Relaxed structures: Pcca BiGaO3(001) on Fddd BaAu2P4(001)

3 cells of BiGaO3(001) on 3 of BaAu2P4(001), with [100] along [110]; the film is strained by +3.8% and +0.3% in the plane and −2.3% along its normal. The learned potential PET-MAD placed the film on the substrate, for up to three pairs of terminations. DFT then relaxed up to 6 Å on each side of the interface, with the rest of the substrate held and the rest of the film rigid, and the same atoms of each slab alone.

The interface (30 Au, 15 Ba, 24 Bi, 24 Ga, 72 O and 60 P atoms), relaxed in r2SCAN+rVV10:
225
Lattice="5.5135 0 0 -0.5301 15.772 0 0 0 60.48" pbc="T T F"
Au 1.675 5.246 7.052
Au 3.336 10.503 7.052
Au -0.517 15.761 7.052
P 1.831 2.925 7.235
P 3.492 8.183 7.235
P -0.36 13.44 7.235
P 5.386 2.303 7.257
P 1.534 7.561 7.257
P 3.195 12.818 7.257
Ba 4.431 5.254 8.846
Ba 0.578 10.511 8.846
Ba 2.239 15.769 8.846
P 0.238 1.708 10.6
P 1.428 3.551 10.6
P 1.899 6.966 10.6
P 3.09 8.809 10.6
P 3.561 12.223 10.6
P 4.751 14.066 10.6
Au 3.59 2.629 10.749
Au -0.262 7.886 10.749
Au 1.399 13.144 10.749
Au 2.757 0 12.456
Au 4.418 5.257 12.456
Au 0.566 10.515 12.456
P 0.591 0.924 12.637
P 1.07 4.333 12.637
P 2.252 6.182 12.637
P 2.731 9.591 12.637
P 3.913 11.439 12.637
P 4.393 14.848 12.637
Ba 3.587 2.629 14.348
Ba -0.265 7.886 14.348
Ba 1.396 13.143 14.348
P 1.059 0.285 16.059
P 0.602 4.972 16.059
P 2.72 5.542 16.059
P 2.263 10.23 16.059
P 4.381 10.8 16.059
P 3.924 15.487 16.059
Au 0.831 2.629 16.24
Au 2.492 7.886 16.24
Au 4.153 13.143 16.24
Au 3.587 2.629 17.921
Au -0.265 7.886 17.921
Au 1.396 13.143 17.921
P 3.816 0.285 18.102
P 3.359 4.972 18.102
P -0.036 5.542 18.102
P 5.02 10.23 18.102
P 1.625 10.8 18.102
P 1.167 15.487 18.102
Ba 0.831 2.629 19.813
Ba 2.492 7.886 19.813
Ba 4.153 13.143 19.813
P 3.348 0.924 21.525
P 3.827 4.333 21.525
P 5.009 6.182 21.525
P -0.025 9.591 21.525
P 1.156 11.439 21.525
P 1.636 14.848 21.525
Au 0 0 21.705
Au 1.661 5.257 21.705
Au 3.322 10.515 21.705
Au 0.831 2.629 23.387
Au 2.492 7.886 23.387
Au 4.153 13.143 23.387
P 2.996 1.705 23.568
P 4.178 3.553 23.568
P 4.657 6.962 23.568
P 0.326 8.81 23.568
P 0.805 12.219 23.568
P 1.987 14.067 23.568
Ba 0 0 25.279
Ba 1.661 5.257 25.279
Ba 3.322 10.515 25.279
P 2.528 2.344 26.99
P 4.647 2.914 26.99
P 4.189 7.601 26.99
P 0.794 8.171 26.99
P 0.337 12.858 26.99
P 2.455 13.428 26.99
Au 2.757 0 27.171
Au 4.418 5.257 27.171
Au 0.565 10.515 27.171
Au 1.701 5.297 28.769
Au 5.487 0.103 28.91
P 1.903 2.95 29.01
P 1.44 7.641 29.04
P 3.551 8.253 29.022
Au 3.334 10.587 28.958
P -0.4 13.557 29.045
P 5.284 2.422 29.064
P 3.013 12.917 29.085
Ba 4.446 5.402 30.336
Ba 2.688 0.508 31.321
P -0.041 13.657 31.434
Ba 0.863 10.159 31.555
Au 2.178 13.076 31.999
P 1.565 4.143 32.129
P 2.729 7.624 32.358
Au 3.707 3.355 32.695
P 4.292 12.373 32.685
P 0.333 2.482 32.915
Au 4.831 6.897 33.093
P 1.477 6.116 33.184
O 2.593 0.616 34.011
O 1.651 10.692 34.056
O 2.029 5.824 34.659
Ga 1.182 1.426 34.925
Bi 3.082 14.805 35.14
Bi 3.056 9.489 35.178
Ga 0.893 11.728 35.371
Bi 3.476 4.155 35.561
O 1.119 13.511 35.707
O 0.027 0.241 35.826
O 1.619 2.938 36.049
O 1.274 8.306 36.031
Ga 1.114 6.52 36.123
O 4.996 10.773 36.11
O 5.258 5.378 36.409
O 2.726 0.194 36.748
O 2.224 10.926 36.682
O 2.46 5.519 37.102
O 3.872 13.594 37.15
O 4.246 2.949 37.271
O 4.064 8.296 37.319
Bi 0.277 14.652 37.368
Bi 0.293 9.533 37.646
Bi 0.657 3.831 37.764
Ga 3.488 1.369 37.916
Ga 3.154 12.067 37.865
Ga 3.395 6.793 38.122
O 2.041 2.047 38.92
O 4.446 11.198 38.945
O 1.689 12.616 38.933
O 4.851 0.656 38.951
O 1.848 7.412 38.986
O 4.632 5.856 39.103
Ga 0.689 1.393 40.029
Ga 0.512 6.651 40.029
Ga 0.336 11.908 40.029
Bi 3.353 4.021 40.294
Bi 3.177 9.279 40.294
Bi 3 14.536 40.294
O 5.297 2.806 40.846
O 1.413 5.235 40.844
O 5.121 8.063 40.846
O 1.237 10.492 40.844
O 4.944 13.321 40.846
O 1.06 15.75 40.844
O 2.541 2.805 41.918
O 4.173 5.235 41.92
O 2.365 8.062 41.918
O 3.996 10.492 41.92
O 2.188 13.319 41.918
O 3.82 15.75 41.92
Bi 0.597 4.02 42.472
Bi 0.42 9.278 42.472
Bi 0.244 14.535 42.472
Ga 3.445 1.392 42.736
Ga 3.268 6.649 42.736
Ga 3.091 11.906 42.736
O 2.08 0.66 43.796
O 4.814 2.122 43.79
O 1.904 5.917 43.796
O 4.637 7.38 43.79
O 1.727 11.174 43.796
O 4.46 12.637 43.79
Ga 0.689 1.394 44.815
Ga 0.512 6.651 44.815
Ga 0.336 11.909 44.815
Bi 3.353 4.022 45.117
Bi 3.176 9.279 45.117
Bi 3 14.536 45.117
O 1.465 2.832 45.692
O 5.245 5.215 45.693
O 1.289 8.089 45.692
O 5.069 10.473 45.693
O 1.112 13.347 45.692
O 4.892 15.73 45.693
O 4.223 2.831 46.723
O 2.491 5.215 46.722
O 4.046 8.089 46.723
O 2.314 10.472 46.722
O 3.869 13.346 46.723
O 2.137 15.729 46.722
Bi 0.597 4.025 47.298
Bi 0.421 9.283 47.298
Bi 0.244 14.54 47.298
Ga 3.446 1.394 47.6
Ga 3.27 6.651 47.6
Ga 3.093 11.908 47.6
O 2.031 2.152 48.575
O 1.854 7.409 48.575
O 1.677 12.667 48.575
O 4.809 0.686 48.661
O 4.632 5.943 48.661
O 4.456 11.2 48.661
Ga 0.79 1.289 49.648
Ga 0.613 6.546 49.648
Ga 0.436 11.803 49.648
Bi 3.308 4.007 49.978
Bi 3.132 9.264 49.978
Bi 2.955 14.521 49.978
O 1.388 4.977 50.251
O 1.212 10.235 50.251
O 1.035 15.492 50.251
O 5.351 2.505 50.726
O 5.174 7.762 50.726
O 4.998 13.019 50.726
O 2.577 2.53 51.477
O 2.401 7.787 51.477
O 2.224 13.044 51.477
O 4.17 5.049 51.701
O 3.993 10.307 51.701
O 3.817 15.564 51.701
Ga 4.102 1.588 51.999
Ga 3.925 6.845 51.999
Ga 3.748 12.103 51.999
Bi 0.665 3.766 52.338
Bi 0.489 9.023 52.338
Bi 0.312 14.28 52.338
O 5.045 2.328 53.353
O 4.869 7.586 53.353
O 4.692 12.843 53.353

The strained slab of Pcca BiGaO3(001) alone (24 Bi, 24 Ga and 72 O atoms), relaxed in r2SCAN+rVV10:
120
Lattice="5.5135 0 0 -0.5301 15.772 0 0 0 33.6" pbc="T T F"
O 2.455 0.624 7.257
O 2.278 5.881 7.256
O 2.102 11.138 7.256
Bi 3.388 4.389 8.238
Bi 3.211 9.646 8.238
Bi 3.034 14.903 8.238
Ga 1.438 1.285 8.593
Ga 1.262 6.543 8.592
Ga 1.085 11.8 8.592
O 1.485 3.094 8.893
O 1.308 8.352 8.893
O 1.131 13.609 8.893
O 5.472 0.284 9.108
O 5.296 5.541 9.107
O 5.12 10.799 9.107
O 2.676 0.361 9.866
O 2.499 5.618 9.866
O 2.322 10.875 9.866
O 4.192 3.13 10.285
O 4.015 8.387 10.285
O 3.839 13.644 10.286
Bi 0.549 4.12 10.603
Bi 0.373 9.377 10.603
Bi 0.196 14.635 10.603
Ga 3.533 1.571 11.005
Ga 3.357 6.828 11.006
Ga 3.18 12.086 11.006
O 4.835 0.697 11.991
O 2.031 2.17 11.96
O 4.658 5.954 11.991
O 1.854 7.428 11.96
O 4.482 11.211 11.991
O 1.677 12.685 11.96
Ga 0.685 1.45 13.035
Ga 0.509 6.707 13.035
Ga 0.332 11.965 13.035
Bi 3.35 4.078 13.301
Bi 3.173 9.335 13.301
Bi 2.996 14.593 13.301
O 1.587 0.034 13.851
O 5.294 2.862 13.853
O 1.41 5.292 13.851
O 5.117 8.12 13.853
O 1.233 10.549 13.851
O 4.941 13.377 13.853
O 4.346 0.034 14.927
O 2.538 2.861 14.925
O 4.17 5.292 14.927
O 2.361 8.119 14.925
O 3.993 10.549 14.927
O 2.184 13.376 14.925
Bi 0.594 4.077 15.479
Bi 0.417 9.334 15.479
Bi 0.24 14.592 15.479
Ga 3.441 1.448 15.743
Ga 3.265 6.706 15.743
Ga 3.088 11.963 15.743
O 2.077 0.716 16.803
O 4.81 2.179 16.796
O 1.9 5.973 16.803
O 4.633 7.436 16.796
O 1.723 11.231 16.803
O 4.457 12.694 16.796
Ga 0.686 1.45 17.822
Ga 0.509 6.708 17.822
Ga 0.332 11.965 17.822
Bi 3.35 4.078 18.124
Bi 3.173 9.336 18.124
Bi 2.996 14.593 18.124
O 5.419 0.015 18.7
O 1.462 2.889 18.699
O 5.242 5.272 18.7
O 1.285 8.146 18.699
O 5.065 10.529 18.7
O 1.108 13.403 18.699
O 2.664 0.014 19.729
O 4.219 2.888 19.73
O 2.487 5.271 19.729
O 4.043 8.145 19.73
O 2.311 10.529 19.729
O 3.866 13.402 19.73
Bi 0.594 4.082 20.305
Bi 0.417 9.339 20.305
Bi 0.241 14.597 20.305
Ga 3.443 1.45 20.607
Ga 3.266 6.708 20.607
Ga 3.09 11.965 20.607
O 2.027 2.208 21.582
O 1.851 7.466 21.582
O 1.674 12.723 21.582
O 4.805 0.742 21.668
O 4.629 6 21.668
O 4.452 11.257 21.668
Ga 0.786 1.345 22.655
Ga 0.61 6.603 22.655
Ga 0.433 11.86 22.655
Bi 3.305 4.063 22.985
Bi 3.128 9.32 22.985
Bi 2.951 14.578 22.985
O 1.385 5.034 23.258
O 1.208 10.291 23.258
O 1.032 15.549 23.258
O 5.348 2.561 23.733
O 5.171 7.818 23.733
O 4.994 13.076 23.733
O 2.574 2.586 24.484
O 2.397 7.843 24.484
O 2.22 13.101 24.484
O 4.166 5.106 24.708
O 3.99 10.363 24.708
O 3.813 15.62 24.708
Ga 4.098 1.644 25.006
Ga 3.922 6.902 25.006
Ga 3.745 12.159 25.006
Bi 0.662 3.822 25.345
Bi 0.485 9.079 25.345
Bi 0.308 14.337 25.345
O 5.042 2.385 26.36
O 4.865 7.642 26.36
O 4.688 12.899 26.36
